Relaxed crystal structures

Rb2Pt3S4 (Fmmm), relaxed in r2SCAN+rVV10:
{"group": "Fmmm", "cell": {"a": 6.344, "b": 10.893, "c": 12.718}, "sites": [["Rb", "8i", 0, 0, 0.3478], ["Pt", "4a", 0, 0, 0], ["Pt", "8e", 0.25, 0.25, 0], ["S", "16m", 0, 0.1672, 0.1172]]}

K2Pd3S4 (Fmmm), relaxed in r2SCAN+rVV10:
{"group": "Fmmm", "cell": {"a": 6.128, "b": 10.53, "c": 12.701}, "sites": [["K", "8i", 0, 0, 0.3438], ["Pd", "4a", 0, 0, 0], ["Pd", "8e", 0.25, 0.25, 0], ["S", "16m", 0, 0.1666, 0.1226]]}

K2Pt3Se4 (Fmmm), relaxed in r2SCAN+rVV10:
{"group": "Fmmm", "cell": {"a": 6.347, "b": 11.46, "c": 12.536}, "sites": [["K", "8i", 0, 0, 0.3593], ["Pt", "4a", 0, 0, 0], ["Pt", "8e", 0.25, 0.25, 0], ["Se", "16m", 0, 0.1628, 0.1281]]}

K2NiPt2Se4 (Fmmm), relaxed in r2SCAN+rVV10:
{"group": "Fmmm", "cell": {"a": 6.626, "b": 10.371, "c": 12.982}, "sites": [["K", "8i", 0, 0, 0.3559], ["Ni", "4a", 0, 0, 0], ["Pt", "8e", 0.25, 0.25, 0], ["Se", "16m", 0, 0.1642, 0.1224]]}

K2NiPt2S4 (Fmmm), relaxed in r2SCAN+rVV10:
{"group": "Fmmm", "cell": {"a": 6.447, "b": 9.911, "c": 12.646}, "sites": [["K", "8i", 0, 0, 0.3458], ["Ni", "4a", 0, 0, 0], ["Pt", "8e", 0.25, 0.25, 0], ["S", "16m", 0, 0.1652, 0.1175]]}

Cs2NiPt2Se4 (Fmmm), relaxed in r2SCAN+rVV10:
{"group": "Fmmm", "cell": {"a": 6.67, "b": 10.71, "c": 14.082}, "sites": [["Cs", "8i", 0, 0, 0.3488], ["Ni", "4a", 0, 0, 0], ["Pt", "8e", 0.25, 0.25, 0], ["Se", "16m", 0, 0.1626, 0.1107]]}

Cs2PdPt2Se4 (Fmmm), relaxed in r2SCAN+rVV10:
{"group": "Fmmm", "cell": {"a": 6.66, "b": 11.115, "c": 13.834}, "sites": [["Cs", "8i", 0, 0, 0.3498], ["Pd", "4a", 0, 0, 0], ["Pt", "8e", 0.25, 0.25, 0], ["Se", "16m", 0, 0.1707, 0.1152]]}
